Relaxed structures from a DFT study of O2 adsorbed on Si-terminated tetragonal MoSi2(112)

They can include metastable forms and reference structures, such as a clean host or a free molecule. Learned potentials proposed many of the starting structures, and made any amorphous part.

A slab (Mo24O2Si60), relaxed in rev-vdW-DF2 with the first 48 atoms held:
86
Lattice="12.8556 0 0 -3.222 9.6417 0 0 0 22.5" pbc="T T F"
Si 3.178 3.18 6
Si 9.606 3.18 6
Si -0.039 6.394 6
Si 6.389 6.394 6
Si 3.172 9.608 6
Si 9.6 9.608 6
Si 5.609 2.397 6.673
Si 12.036 2.397 6.673
Si 2.392 5.611 6.673
Si 8.82 5.611 6.673
Si -0.825 8.825 6.673
Si 5.603 8.825 6.673
Mo 1.581 1.583 7.321
Mo 8.009 1.583 7.321
Mo 4.793 4.797 7.321
Mo 11.22 4.797 7.321
Mo 1.576 8.011 7.321
Mo 8.004 8.011 7.321
Si 3.982 0.769 7.968
Si 10.41 0.769 7.968
Si 0.765 3.983 7.968
Si 7.193 3.983 7.968
Si 3.977 7.197 7.968
Si 10.404 7.197 7.968
Si 3.196 3.199 8.641
Si 9.624 3.199 8.641
Si -0.02 6.413 8.641
Si 6.407 6.413 8.641
Si 3.191 9.627 8.641
Si 9.619 9.627 8.641
Mo 5.597 2.385 9.289
Mo 12.024 2.385 9.289
Mo 2.38 5.599 9.289
Mo 8.808 5.599 9.289
Mo -0.836 8.813 9.289
Mo 5.591 8.813 9.289
Si 1.57 1.571 9.937
Si 7.997 1.571 9.937
Si 4.781 4.785 9.937
Si 11.209 4.785 9.937
Si 1.564 7.999 9.937
Si 7.992 7.999 9.937
Si 4 0.787 10.609
Si 10.428 0.787 10.609
Si 0.784 4.001 10.609
Si 7.212 4.001 10.609
Si 3.995 7.215 10.609
Si 10.423 7.215 10.609
Mo 3.191 3.196 11.269
Mo 9.621 3.199 11.25
Mo -0.03 6.4 11.255
Mo 6.391 6.4 11.252
Mo 3.199 9.623 11.305
Mo 9.614 9.612 11.254
Si 12.043 2.397 11.848
Si 8.816 5.634 11.839
Si 5.609 2.385 11.866
Si 2.392 5.617 11.851
Si -0.844 8.83 11.851
Si 5.6 8.824 11.905
Si 8.094 1.607 12.576
Si 1.552 7.968 12.649
Si 4.799 4.787 12.712
Si 11.224 4.781 12.728
Si 1.577 1.567 12.751
Si 7.986 7.993 12.802
Mo 4.008 0.798 13.145
Mo 10.464 0.8 13.127
Mo 0.801 4.022 13.169
Mo 7.229 4.019 13.161
Mo -2.413 7.226 13.169
Mo 4.004 7.244 13.193
Si 6.414 6.347 13.846
Si 3.209 3.126 13.869
Si 9.604 3.112 13.867
Si -0.005 6.345 13.867
Si 9.633 9.582 13.859
Si 3.006 9.406 14.01
Si -0.705 2.349 14.314
Si 5.857 2.294 14.347
Si 2.638 5.493 14.317
Si 9.002 5.516 14.295
Si -0.573 8.7 14.318
Si 5.894 8.697 14.571
O 6.615 0.988 15.136
O 6.023 8.897 16.107

A slab (Mo24O2Si60), relaxed in rev-vdW-DF2 with the first 48 atoms held:
86
Lattice="12.8556 0 0 -3.222 9.6417 0 0 0 22.5" pbc="T T F"
Si 3.178 3.18 6
Si 9.606 3.18 6
Si -0.039 6.394 6
Si 6.389 6.394 6
Si 3.172 9.608 6
Si 9.6 9.608 6
Si 5.609 2.397 6.673
Si 12.036 2.397 6.673
Si 2.392 5.611 6.673
Si 8.82 5.611 6.673
Si -0.825 8.825 6.673
Si 5.603 8.825 6.673
Mo 1.581 1.583 7.321
Mo 8.009 1.583 7.321
Mo 4.793 4.797 7.321
Mo 11.22 4.797 7.321
Mo 1.576 8.011 7.321
Mo 8.004 8.011 7.321
Si 3.982 0.769 7.968
Si 10.41 0.769 7.968
Si 0.765 3.983 7.968
Si 7.193 3.983 7.968
Si 3.977 7.197 7.968
Si 10.404 7.197 7.968
Si 3.196 3.199 8.641
Si 9.624 3.199 8.641
Si -0.02 6.413 8.641
Si 6.407 6.413 8.641
Si 3.191 9.627 8.641
Si 9.619 9.627 8.641
Mo 5.597 2.385 9.289
Mo 12.024 2.385 9.289
Mo 2.38 5.599 9.289
Mo 8.808 5.599 9.289
Mo -0.836 8.813 9.289
Mo 5.591 8.813 9.289
Si 1.57 1.571 9.937
Si 7.997 1.571 9.937
Si 4.781 4.785 9.937
Si 11.209 4.785 9.937
Si 1.564 7.999 9.937
Si 7.992 7.999 9.937
Si 4 0.787 10.609
Si 10.428 0.787 10.609
Si 0.784 4.001 10.609
Si 7.212 4.001 10.609
Si 3.995 7.215 10.609
Si 10.423 7.215 10.609
Mo 3.185 9.614 11.246
Mo 3.188 3.183 11.272
Mo 9.634 3.189 11.267
Mo -0.019 6.399 11.261
Mo 6.394 6.419 11.257
Mo 9.612 9.618 11.274
Si 2.399 5.617 11.843
Si 8.77 5.658 11.837
Si 5.607 8.83 11.849
Si 5.598 2.401 11.868
Si 11.995 2.398 11.869
Si -0.821 8.828 11.86
Si 8.03 1.565 12.589
Si -1.526 4.769 12.619
Si 1.607 1.561 12.715
Si 4.818 4.76 12.73
Si 1.594 7.987 12.73
Si 8.025 7.985 12.743
Mo 7.218 3.995 13.09
Mo 4.035 0.796 13.192
Mo 10.434 0.805 13.2
Mo 0.825 4.01 13.177
Mo -2.398 7.217 13.155
Mo 4.023 7.227 13.164
Si 3.214 9.528 13.819
Si 3.248 3.098 13.893
Si 0.021 6.336 13.866
Si 6.448 6.252 13.899
Si 9.64 9.511 13.881
Si 9.387 5.029 14.075
Si -0.519 2.22 14.292
Si 2.695 5.443 14.293
Si 5.927 8.596 14.297
Si -0.584 8.692 14.315
Si 6.157 2.183 14.46
Si 9.079 2.659 14.488
O 8.321 2.154 15.955
O 6.81 2.229 16.055
